Relaxed crystal structures

BaMnSnS4 (Fdd2), relaxed in r2SCAN+rVV10:
{"group": "Fdd2", "cell": {"a": 21.501, "b": 21.819, "c": 12.91}, "sites": [["Ba", "8a", 0, 0, 0], ["Ba", "8a", 0, 0, 0.4995], ["Ba", "16b", 0.0005, 0.2479, 0.9996], ["Mn", "16b", 0.0735, 0.3745, 0.2865], ["Mn", "16b", 0.1118, 0.376, 0.7525], ["Sn", "16b", 0.0696, 0.1251, 0.2103], ["Sn", "16b", 0.1132, 0.1245, 0.7498], ["S", "16b", 0.0286, 0.1238, 0.8687], ["S", "16b", 0.0312, 0.3757, 0.6272], ["S", "16b", 0.0452, 0.3743, 0.1086], ["S", "16b", 0.0466, 0.1262, 0.3905], ["S", "16b", 0.1237, 0.041, 0.1298], ["S", "16b", 0.1239, 0.042, 0.6268], ["S", "16b", 0.1229, 0.2086, 0.6296], ["S", "16b", 0.1241, 0.2085, 0.1277]]}

BaMnGeS4 (Fdd2), relaxed in r2SCAN+rVV10:
{"group": "Fdd2", "cell": {"a": 21.154, "b": 21.722, "c": 12.515}, "sites": [["Ba", "8a", 0, 0, 0], ["Ba", "8a", 0, 0, 0.4917], ["Ba", "16b", 0.0029, 0.2487, 0.9958], ["Mn", "16b", 0.0757, 0.3744, 0.2851], ["Mn", "16b", 0.1112, 0.3763, 0.7528], ["Ge", "16b", 0.0684, 0.1252, 0.2069], ["Ge", "16b", 0.1114, 0.1252, 0.7479], ["S", "16b", 0.0309, 0.1239, 0.8602], ["S", "16b", 0.0264, 0.3749, 0.6292], ["S", "16b", 0.0521, 0.3753, 0.0999], ["S", "16b", 0.049, 0.1265, 0.38], ["S", "16b", 0.1199, 0.0446, 0.1399], ["S", "16b", 0.1181, 0.0459, 0.6355], ["S", "16b", 0.1174, 0.2056, 0.6378], ["S", "16b", 0.1204, 0.2047, 0.1376]]}

BaPbMnS4 (Fdd2), relaxed in r2SCAN+rVV10:
{"group": "Fdd2", "cell": {"a": 21.595, "b": 21.862, "c": 13.062}, "sites": [["Ba", "8a", 0, 0, 0], ["Ba", "8a", 0, 0, 0.5032], ["Ba", "16b", -0.0006, 0.2469, 1.0012], ["Mn", "16b", 0.0711, 0.3748, 0.2856], ["Mn", "16b", 0.112, 0.3761, 0.7499], ["Pb", "16b", 0.0713, 0.1251, 0.2137], ["Pb", "16b", 0.1142, 0.124, 0.7498], ["S", "16b", 0.0275, 0.1235, 0.874], ["S", "16b", 0.0333, 0.3765, 0.6249], ["S", "16b", 0.04, 0.3734, 0.1126], ["S", "16b", 0.0443, 0.1263, 0.3985], ["S", "16b", 0.1267, 0.0399, 0.1215], ["S", "16b", 0.1281, 0.0404, 0.6186], ["S", "16b", 0.127, 0.2098, 0.6225], ["S", "16b", 0.1268, 0.2098, 0.1195]]}

SrPbMnS4 (Fdd2), relaxed in r2SCAN+rVV10:
{"group": "Fdd2", "cell": {"a": 20.957, "b": 20.966, "c": 12.95}, "sites": [["Sr", "8a", 0, 0, 0], ["Sr", "8a", 0, 0, 0.5036], ["Sr", "16b", -0.0008, 0.2463, 1.0013], ["Mn", "16b", 0.0708, 0.3748, 0.2844], ["Mn", "16b", 0.1127, 0.3764, 0.7489], ["Pb", "16b", 0.0714, 0.1252, 0.216], ["Pb", "16b", 0.1139, 0.1238, 0.7502], ["S", "16b", 0.0284, 0.1233, 0.8818], ["S", "16b", 0.0343, 0.3767, 0.6185], ["S", "16b", 0.0356, 0.3733, 0.111], ["S", "16b", 0.0388, 0.1265, 0.4008], ["S", "16b", 0.1269, 0.0359, 0.1218], ["S", "16b", 0.1279, 0.0366, 0.6181], ["S", "16b", 0.1274, 0.2137, 0.6227], ["S", "16b", 0.1265, 0.2138, 0.119]]}

SrPbMnS4 (Fdd2), relaxed in r2SCAN+U:
{"group": "Fdd2", "cell": {"a": 21.173, "b": 21.181, "c": 13.077}, "sites": [["Sr", "8a", 0, 0, 0], ["Sr", "8a", 0, 0, 0.5016], ["Sr", "16b", -0.0002, 0.2465, 0.0005], ["Mn", "16b", 0.0714, 0.3746, 0.2829], ["Mn", "16b", 0.112, 0.3762, 0.7486], ["Pb", "16b", 0.0712, 0.1252, 0.2149], ["Pb", "16b", 0.1134, 0.1241, 0.7495], ["S", "16b", 0.0287, 0.1233, 0.8799], ["S", "16b", 0.0328, 0.3765, 0.6178], ["S", "16b", 0.0367, 0.3736, 0.1072], ["S", "16b", 0.0391, 0.1266, 0.3975], ["S", "16b", 0.1262, 0.0362, 0.1241], ["S", "16b", 0.1264, 0.037, 0.6202], ["S", "16b", 0.1262, 0.2134, 0.6243], ["S", "16b", 0.1258, 0.2135, 0.121]]}

SrMnSnS4 (Fdd2), relaxed in r2SCAN+rVV10:
{"group": "Fdd2", "cell": {"a": 20.872, "b": 20.891, "c": 12.826}, "sites": [["Sr", "8a", 0, 0, 0.0001], ["Sr", "8a", 0, 0, 0.5], ["Sr", "16b", 0.0004, 0.2473, 0.9998], ["Mn", "16b", 0.0731, 0.3745, 0.2846], ["Mn", "16b", 0.1129, 0.3761, 0.7514], ["Sn", "16b", 0.0693, 0.1251, 0.211], ["Sn", "16b", 0.1139, 0.1244, 0.7502], ["S", "16b", 0.0297, 0.1234, 0.8751], ["S", "16b", 0.0325, 0.376, 0.6208], ["S", "16b", 0.0403, 0.374, 0.1069], ["S", "16b", 0.0415, 0.1265, 0.391], ["S", "16b", 0.1241, 0.037, 0.1298], ["S", "16b", 0.124, 0.0381, 0.6265], ["S", "16b", 0.1234, 0.2124, 0.6297], ["S", "16b", 0.1241, 0.2125, 0.1272]]}
